Relaxed surfaces of V4O9 (Pbcn)

Miller indices refer to the conventional cell with roughly a = 8.7 Å, b = 10.2 Å, c = 8.1 Å. A slab's termination, or an adsorbate's site, needn't be the most stable one. Unless it was free, the lattice is the bulk crystal's, which may come from another functional.

A (011) slab with O added as an adsorbate (73 O and 32 V atoms, net moment 12 μB), relaxed in r2SCAN+U with the first 29 atoms held:
105
Lattice="8.4085 0 0 0 13.0422 0 0 0 29.25" pbc="T T F"
O 4.597 12.007 5.678
O 4.092 5.617 5.984
O 5.405 2.657 6.986
V 4.742 12.235 7.229
V 4.056 6.272 7.41
O 2.606 7.164 7.571
O 6.219 13.022 7.607
O 5.592 7.206 7.677
O 3.703 0.541 7.864
O 8.263 7.169 7.947
V 5.454 1.656 8.188
O 4.356 10.726 8.16
O 4.083 5.033 8.731
V 6.854 7.53 8.833
V 1.434 7.625 8.987
O 1.281 2.384 9.072
O 6.959 2.531 9.164
V 2.666 1.183 9.289
O 4.129 2.342 9.539
O 8.347 8.889 9.531
O 2.869 8.863 9.572
V 4.259 9.793 9.611
O 5.669 8.876 9.676
V 8.314 2.737 10.067
V 4.092 4.024 10.115
O 6.809 6.414 10.055
O 1.438 6.478 10.117
O 5.583 0.249 10.448
O 2.59 0.183 10.555
V 8.335 10.065 10.83
O 1.344 10.936 10.832
O 7.006 11.057 10.761
O 2.721 4.205 11.026
O 8.343 4.241 10.993
O 4.172 10.915 10.998
O 5.442 4.256 11.08
O 8.336 1.45 11.246
V 5.631 12.158 11.564
V 6.795 5.4 11.719
V 1.418 5.201 12.039
V 2.63 11.577 12.143
O 2.707 6.634 12.414
O 5.455 6.727 12.377
O 8.307 9.222 12.365
O 8.29 6.412 12.559
O 4.11 12.801 12.735
V 8.325 0.678 12.818
O 1.26 12.756 12.948
O 6.938 12.802 12.881
V 4.097 6.861 13.31
O 2.625 10.452 13.289
O 1.455 4.343 13.395
O 6.795 4.309 13.435
O 5.645 10.428 13.37
V 8.303 7.917 13.507
O 5.483 1.989 13.813
V 4.12 1.037 13.94
O 2.742 1.968 13.9
O 8.313 1.988 14.016
O 4.103 8.337 14.3
O 4.135 5.51 14.409
O 1.265 8.056 14.441
O 6.915 8.141 14.416
V 6.821 3.159 14.609
V 5.609 9.586 14.722
V 1.416 2.653 15.176
V 2.629 9.125 15.376
O 4.133 0.24 15.506
O 8.329 3.89 15.744
O 1.284 10.463 15.707
O 6.942 10.544 15.74
O 4.128 10.472 15.825
O 5.522 3.744 15.91
V 4.14 4.685 15.938
O 2.754 3.778 16.019
O 6.821 1.511 16.207
O 1.369 1.534 16.307
V 8.333 10.716 16.632
O 2.662 8.28 16.73
V 4.113 12.015 16.695
O 5.639 8.287 16.846
V 8.336 4.975 17.155
O 6.878 5.843 17.233
O 4.184 5.865 17.222
O 1.293 5.957 17.176
O 8.371 12.394 17.223
V 6.896 0.515 17.469
O 2.774 12.237 17.617
O 5.498 12.362 17.674
V 5.617 7.142 17.955
O 8.325 9.676 18.005
V 2.658 6.582 18.495
V 1.267 0.046 18.592
O 0.057 3.995 18.554
O 7.931 1.156 18.901
O 4.184 7.447 18.966
O 2.031 1.728 19.148
O 6.857 7.562 19.168
O 1.427 7.616 19.289
O 2.635 5.299 19.394
V 8.335 8.52 19.373
V 0.555 2.522 19.513
O 1.222 12.092 19.797
O 8.262 9.289 20.735
O 0.398 2.751 21.06

A (011) slab (72 O and 32 V atoms, net moment 14 μB), relaxed in r2SCAN+U with the first 29 atoms held:
104
Lattice="8.4085 0 0 0 13.0422 0 0 0 29.25" pbc="T T F"
O 4.597 12.007 5.678
O 4.092 5.617 5.984
O 5.405 2.657 6.986
V 4.742 12.235 7.229
V 4.056 6.272 7.41
O 2.606 7.164 7.571
O 6.219 13.022 7.607
O 5.592 7.206 7.677
O 3.703 0.541 7.864
O 8.263 7.169 7.947
V 5.454 1.656 8.188
O 4.356 10.726 8.16
O 4.083 5.033 8.731
V 6.854 7.53 8.833
V 1.434 7.625 8.987
O 1.281 2.384 9.072
O 6.959 2.531 9.164
V 2.666 1.183 9.289
O 4.129 2.342 9.539
O 8.347 8.889 9.531
O 2.869 8.863 9.572
V 4.259 9.793 9.611
O 5.669 8.876 9.676
V 8.314 2.737 10.067
V 4.092 4.024 10.115
O 6.809 6.414 10.055
O 1.438 6.478 10.117
O 5.583 0.249 10.448
O 2.59 0.183 10.555
O 7.011 11.079 10.734
V 8.33 10.076 10.819
O 1.354 10.93 10.85
O 2.72 4.203 11.024
O 8.343 4.242 10.989
O 4.171 10.914 11.004
O 5.44 4.258 11.082
O 8.34 1.451 11.249
V 5.633 12.161 11.565
V 6.795 5.398 11.722
V 1.421 5.21 12.029
V 2.637 11.573 12.153
O 8.253 9.236 12.348
O 2.714 6.647 12.384
O 5.466 6.744 12.356
O 8.293 6.423 12.545
O 4.108 12.798 12.74
V 8.332 0.679 12.821
O 1.271 12.753 12.949
O 6.944 12.803 12.88
V 4.101 6.868 13.284
O 2.638 10.441 13.312
O 6.809 4.315 13.435
O 1.452 4.362 13.39
O 5.661 10.408 13.372
V 8.297 7.928 13.484
O 5.479 2.003 13.8
V 4.116 1.057 13.93
O 2.741 1.991 13.887
O 8.317 1.986 14.016
O 4.134 5.493 14.343
O 4.101 8.343 14.284
O 1.285 8.113 14.381
O 6.93 8.136 14.42
V 6.823 3.168 14.617
V 5.617 9.58 14.736
V 1.418 2.666 15.183
V 2.622 9.236 15.247
O 4.124 0.288 15.51
O 1.283 10.547 15.619
O 6.938 10.572 15.73
O 8.325 3.88 15.759
O 4.123 10.521 15.777
O 5.525 3.768 15.905
V 4.137 4.709 15.902
O 2.741 3.81 16.013
O 6.806 1.531 16.195
O 1.387 1.543 16.311
V 8.346 10.767 16.587
O 2.638 8.393 16.657
V 4.103 12.047 16.681
O 5.643 8.322 16.799
O 4.174 5.933 17.117
O 1.269 5.987 17.149
V 8.344 4.975 17.174
O 8.364 12.437 17.196
O 6.886 5.817 17.272
V 6.882 0.535 17.458
O 2.763 12.254 17.606
O 5.487 12.378 17.663
V 5.661 7.199 17.949
O 8.398 9.741 17.953
V 2.653 7.064 18.067
V 1.252 0.063 18.582
O 0.13 4.014 18.599
O 7.9 1.162 18.902
O 4.263 7.449 18.949
O 6.908 7.632 19.129
O 2.003 1.738 19.177
O 1.441 7.718 19.29
V 8.371 8.614 19.37
V 0.518 2.518 19.541
O 1.202 12.097 19.776
O 8.279 9.381 20.736
O 0.358 2.754 21.09

A (011) slab with O2H added as an adsorbate (1 H, 74 O and 32 V atoms, net moment 17 μB), relaxed in r2SCAN+U with the first 29 atoms held:
107
Lattice="8.4085 0 0 0 13.0422 0 0 0 29.25" pbc="T T F"
O 4.597 12.007 5.678
O 4.092 5.617 5.984
O 5.405 2.657 6.986
V 4.742 12.235 7.229
V 4.056 6.272 7.41
O 2.606 7.164 7.571
O 6.219 13.022 7.607
O 5.592 7.206 7.677
O 3.703 0.541 7.864
O 8.263 7.169 7.947
V 5.454 1.656 8.188
O 4.356 10.726 8.16
O 4.083 5.033 8.731
V 6.854 7.53 8.833
V 1.434 7.625 8.987
O 1.281 2.384 9.072
O 6.959 2.531 9.164
V 2.666 1.183 9.289
O 4.129 2.342 9.539
O 8.347 8.889 9.531
O 2.869 8.863 9.572
V 4.259 9.793 9.611
O 5.669 8.876 9.676
V 8.314 2.737 10.067
V 4.092 4.024 10.115
O 6.809 6.414 10.055
O 1.438 6.478 10.117
O 5.583 0.249 10.448
O 2.59 0.183 10.555
O 7.015 11.082 10.737
V 8.338 10.082 10.815
O 1.366 10.937 10.85
O 2.72 4.206 11.023
O 8.345 4.238 10.989
O 4.16 10.917 11.008
O 5.442 4.254 11.078
O 8.337 1.445 11.242
V 5.634 12.161 11.57
V 6.792 5.404 11.72
V 1.422 5.215 12.026
V 2.634 11.601 12.144
O 5.452 6.749 12.347
O 8.284 9.25 12.339
O 2.703 6.664 12.386
O 8.291 6.417 12.527
O 4.111 12.81 12.736
V 8.329 0.692 12.82
O 1.274 12.769 12.941
O 6.939 12.821 12.884
V 4.094 6.897 13.278
O 5.655 10.445 13.348
O 6.81 4.34 13.427
O 1.465 4.371 13.39
O 2.602 10.483 13.353
V 8.287 7.925 13.472
O 5.484 2.045 13.784
V 4.13 1.084 13.915
O 2.746 2.006 13.861
O 8.324 2.008 14.001
O 4.095 8.394 14.245
O 4.127 5.533 14.36
O 1.244 8.093 14.391
O 6.908 8.166 14.38
V 6.837 3.195 14.614
V 5.626 9.618 14.721
V 2.599 9.377 15.083
V 1.437 2.684 15.159
O 4.156 0.334 15.494
O 8.36 3.912 15.724
O 6.945 10.662 15.676
O 1.252 10.494 15.788
O 4.143 10.584 15.774
O 5.558 3.84 15.908
V 4.148 4.741 15.906
O 2.787 3.793 16.001
O 6.807 1.597 16.172
O 1.395 1.563 16.291
O 2.664 8.328 16.717
O 5.643 8.424 16.666
V 8.267 10.816 16.658
V 4.133 12.095 16.678
V 0.007 5.049 17.105
O 1.406 5.986 17.078
O 4.18 5.97 17.139
O 7.031 5.99 17.103
O 8.362 12.512 17.188
V 6.89 0.616 17.451
O 2.782 12.323 17.581
V 5.631 7.218 17.73
O 5.514 12.446 17.668
V 2.607 7.237 17.983
O 8.112 9.869 18.082
V 1.275 0.172 18.538
O 0.056 4.121 18.555
O 7.929 1.273 18.868
O 4.08 7.6 18.874
O 2.027 1.858 19.108
O 1.36 7.773 19.06
O 6.799 7.607 19.183
O 2.68 5.469 19.411
V 8.178 8.6 19.365
V 0.548 2.639 19.49
O 1.226 12.217 19.744
H 3.975 6.563 20.067
O 3.545 5.682 20.372
O 8.184 9.216 20.81
O 0.401 2.859 21.042

A (011) slab with O2H added as an adsorbate (1 H, 74 O and 32 V atoms, net moment 15 μB), relaxed in r2SCAN+U with the first 29 atoms held:
107
Lattice="8.4085 0 0 0 13.0422 0 0 0 29.25" pbc="T T F"
O 4.597 12.007 5.678
O 4.092 5.617 5.984
O 5.405 2.657 6.986
V 4.742 12.235 7.229
V 4.056 6.272 7.41
O 2.606 7.164 7.571
O 6.219 13.022 7.607
O 5.592 7.206 7.677
O 3.703 0.541 7.864
O 8.263 7.169 7.947
V 5.454 1.656 8.188
O 4.356 10.726 8.16
O 4.083 5.033 8.731
V 6.854 7.53 8.833
V 1.434 7.625 8.987
O 1.281 2.384 9.072
O 6.959 2.531 9.164
V 2.666 1.183 9.289
O 4.129 2.342 9.539
O 8.347 8.889 9.531
O 2.869 8.863 9.572
V 4.259 9.793 9.611
O 5.669 8.876 9.676
V 8.314 2.737 10.067
V 4.092 4.024 10.115
O 6.809 6.414 10.055
O 1.438 6.478 10.117
O 5.583 0.249 10.448
O 2.59 0.183 10.555
O 7.016 11.08 10.733
V 8.327 10.069 10.828
O 1.363 10.907 10.897
O 2.719 4.21 11.022
O 8.346 4.238 10.994
O 4.159 10.899 11.023
O 5.441 4.265 11.073
O 8.339 1.425 11.219
V 5.628 12.158 11.565
V 6.796 5.408 11.72
V 1.429 5.222 12.023
V 2.633 11.571 12.192
O 5.474 6.783 12.332
O 8.227 9.224 12.347
O 2.72 6.65 12.413
O 8.296 6.419 12.553
O 4.105 12.788 12.736
V 8.328 0.681 12.801
O 6.942 12.804 12.874
O 1.277 12.767 12.951
V 4.128 6.904 13.283
O 6.766 4.337 13.404
O 1.461 4.357 13.376
O 5.669 10.444 13.375
O 2.598 10.488 13.425
V 8.286 7.923 13.499
O 5.481 2.006 13.749
O 2.753 2.005 13.84
V 4.119 1.063 13.916
O 8.31 2.019 13.951
O 4.126 8.376 14.276
O 4.229 5.563 14.378
O 1.273 8.133 14.384
O 6.926 8.156 14.443
V 6.803 3.175 14.577
V 5.633 9.619 14.741
V 1.417 2.739 15.087
V 2.618 9.306 15.172
O 4.149 0.304 15.494
O 8.305 3.938 15.647
O 6.969 10.632 15.717
O 4.17 10.536 15.834
O 5.496 3.738 15.894
O 2.73 3.897 15.912
V 4.153 4.742 15.91
O 1.266 10.367 15.98
O 6.856 1.57 16.125
O 1.406 1.635 16.236
V 8.261 10.812 16.739
V 4.21 12.092 16.706
O 2.666 8.157 16.752
O 5.626 8.393 16.784
V 8.242 5.08 17.021
O 1.161 6.072 17.016
O 6.769 5.962 17.056
O 4.17 5.926 17.192
O 0.031 12.52 17.179
V 7.015 0.689 17.461
O 2.868 12.291 17.627
O 5.606 12.502 17.648
V 5.595 7.214 17.859
V 2.595 7.124 18.097
O 8.009 9.949 18.225
O 8.313 4.125 18.427
V 1.362 0.176 18.549
O 8.158 1.409 18.763
O 2.487 4.222 18.875
O 4.133 7.606 18.858
O 2.279 1.776 18.992
O 6.817 7.558 19.114
O 1.387 7.923 19.118
V 0.892 2.801 19.304
O 2.386 5.582 19.277
H 3.253 3.899 19.375
V 8.202 8.631 19.404
O 1.24 12.257 19.783
O 0.737 2.997 20.853
O 8.127 9.197 20.863

A (011) slab with O2H added as an adsorbate (1 H, 74 O and 32 V atoms, net moment 15 μB), relaxed in r2SCAN+U with the first 29 atoms held:
107
Lattice="8.4085 0 0 0 13.0422 0 0 0 29.25" pbc="T T F"
O 4.597 12.007 5.678
O 4.092 5.617 5.984
O 5.405 2.657 6.986
V 4.742 12.235 7.229
V 4.056 6.272 7.41
O 2.606 7.164 7.571
O 6.219 13.022 7.607
O 5.592 7.206 7.677
O 3.703 0.541 7.864
O 8.263 7.169 7.947
V 5.454 1.656 8.188
O 4.356 10.726 8.16
O 4.083 5.033 8.731
V 6.854 7.53 8.833
V 1.434 7.625 8.987
O 1.281 2.384 9.072
O 6.959 2.531 9.164
V 2.666 1.183 9.289
O 4.129 2.342 9.539
O 8.347 8.889 9.531
O 2.869 8.863 9.572
V 4.259 9.793 9.611
O 5.669 8.876 9.676
V 8.314 2.737 10.067
V 4.092 4.024 10.115
O 6.809 6.414 10.055
O 1.438 6.478 10.117
O 5.583 0.249 10.448
O 2.59 0.183 10.555
V 8.336 10.061 10.833
O 1.346 10.93 10.839
O 7.009 11.054 10.76
O 2.717 4.205 11.021
O 8.342 4.239 10.998
O 4.168 10.909 11
O 5.44 4.266 11.077
O 8.334 1.432 11.227
V 5.629 12.154 11.561
V 6.793 5.411 11.724
V 1.421 5.199 12.037
V 2.629 11.567 12.155
O 2.714 6.624 12.433
O 5.455 6.747 12.391
O 8.31 9.213 12.369
O 8.295 6.412 12.573
O 4.111 12.787 12.736
V 8.322 0.667 12.801
O 1.261 12.751 12.946
O 6.936 12.79 12.877
V 4.1 6.881 13.327
O 5.643 10.419 13.344
O 2.612 10.455 13.315
O 1.462 4.333 13.388
O 6.771 4.315 13.42
V 8.318 7.92 13.519
O 5.483 1.976 13.789
V 4.121 1.026 13.935
O 2.749 1.963 13.868
O 8.309 1.993 13.977
O 4.092 8.364 14.32
O 1.29 8.063 14.45
O 6.934 8.154 14.429
O 4.167 5.568 14.464
V 6.813 3.151 14.583
V 5.618 9.601 14.711
V 1.416 2.667 15.124
V 2.627 9.113 15.42
O 4.131 0.235 15.505
O 8.32 3.897 15.686
O 6.942 10.595 15.701
O 1.289 10.42 15.786
O 4.149 10.459 15.84
O 5.517 3.711 15.901
O 2.75 3.786 15.974
V 4.147 4.672 15.956
O 6.852 1.514 16.171
O 1.384 1.553 16.261
V 8.301 10.738 16.646
V 4.175 12.021 16.708
O 2.649 8.233 16.78
O 5.61 8.275 16.833
V 8.291 4.989 17.091
O 6.836 5.882 17.145
O 1.259 5.958 17.124
O 0.004 12.418 17.208
O 4.176 5.776 17.306
V 6.986 0.589 17.478
O 2.837 12.205 17.639
O 5.565 12.424 17.662
V 5.597 7.116 17.924
O 8.163 9.741 18.035
V 2.592 6.77 18.362
O 8.351 3.996 18.462
V 1.329 0.042 18.588
O 8.132 1.283 18.803
O 4.107 7.465 18.931
O 2.254 1.633 19.07
O 2.505 4.09 19.134
O 6.77 7.524 19.171
O 1.316 7.736 19.255
V 0.865 2.643 19.382
V 8.221 8.563 19.398
O 2.274 5.439 19.61
H 3.208 3.775 19.725
O 1.209 12.105 19.806
O 8.144 9.303 20.778
O 0.672 2.816 20.93

A (011) slab (72 O and 32 V atoms, net moment 16 μB), relaxed in r2SCAN+U with the first 29 atoms held:
104
Lattice="8.4085 0 0 0 13.0422 0 0 0 29.25" pbc="T T F"
O 4.597 12.007 5.678
O 4.092 5.617 5.984
O 5.405 2.657 6.986
V 4.742 12.235 7.229
V 4.056 6.272 7.41
O 2.606 7.164 7.571
O 6.219 13.022 7.607
O 5.592 7.206 7.677
O 3.703 0.541 7.864
O 8.263 7.169 7.947
V 5.454 1.656 8.188
O 4.356 10.726 8.16
O 4.083 5.033 8.731
V 6.854 7.53 8.833
V 1.434 7.625 8.987
O 1.281 2.384 9.072
O 6.959 2.531 9.164
V 2.666 1.183 9.289
O 4.129 2.342 9.539
O 8.347 8.889 9.531
O 2.869 8.863 9.572
V 4.259 9.793 9.611
O 5.669 8.876 9.676
V 8.314 2.737 10.067
V 4.092 4.024 10.115
O 6.809 6.414 10.055
O 1.438 6.478 10.117
O 5.583 0.249 10.448
O 2.59 0.183 10.555
O 7.004 11.085 10.729
V 8.326 10.085 10.81
O 1.352 10.943 10.837
O 2.723 4.203 11.029
O 8.347 4.235 10.99
O 4.167 10.923 11.003
O 5.445 4.251 11.073
O 8.339 1.447 11.243
V 5.633 12.167 11.572
V 6.795 5.396 11.725
V 1.424 5.21 12.033
V 2.633 11.622 12.112
O 8.252 9.25 12.331
O 2.715 6.649 12.397
O 5.459 6.73 12.366
O 8.294 6.411 12.525
O 4.106 12.814 12.739
V 8.328 0.695 12.822
O 1.273 12.769 12.939
O 6.941 12.823 12.881
V 4.101 6.894 13.294
O 2.63 10.478 13.301
O 6.789 4.328 13.439
O 1.451 4.367 13.398
O 5.704 10.452 13.408
V 8.282 7.924 13.463
O 5.464 2.023 13.805
V 4.103 1.072 13.938
O 2.725 2.002 13.885
O 8.302 2.007 14.006
O 4.116 8.405 14.237
O 4.122 5.565 14.417
O 1.252 8.119 14.35
O 6.917 8.139 14.401
V 6.804 3.182 14.627
V 5.655 9.601 14.762
V 2.612 9.421 15.01
V 1.398 2.683 15.176
O 4.115 0.316 15.515
O 1.28 10.603 15.638
O 8.3 3.892 15.759
O 4.166 10.575 15.783
O 6.963 10.554 15.805
O 5.499 3.786 15.917
V 4.114 4.725 15.938
O 2.73 3.815 16.007
O 6.805 1.552 16.191
O 1.37 1.557 16.301
O 5.673 8.319 16.737
O 2.638 8.397 16.652
V 8.37 10.779 16.652
V 4.115 12.075 16.7
O 1.232 6.038 17.049
V 8.325 5.013 17.163
O 4.123 5.918 17.214
O 8.361 12.458 17.239
O 6.854 5.828 17.284
V 6.891 0.574 17.471
O 2.763 12.27 17.616
O 5.493 12.432 17.686
V 2.673 7.192 17.782
V 5.659 7.26 17.952
O 0.094 9.764 18.024
V 1.265 0.103 18.599
O 0.166 4.078 18.591
O 4.214 7.61 18.83
O 7.92 1.226 18.898
O 6.92 7.679 19.115
O 2.031 1.785 19.157
O 1.493 7.566 19.178
V 0.068 8.531 19.355
V 0.553 2.574 19.529
O 1.214 12.163 19.814
O 0.052 9.197 20.775
O 0.404 2.806 21.078
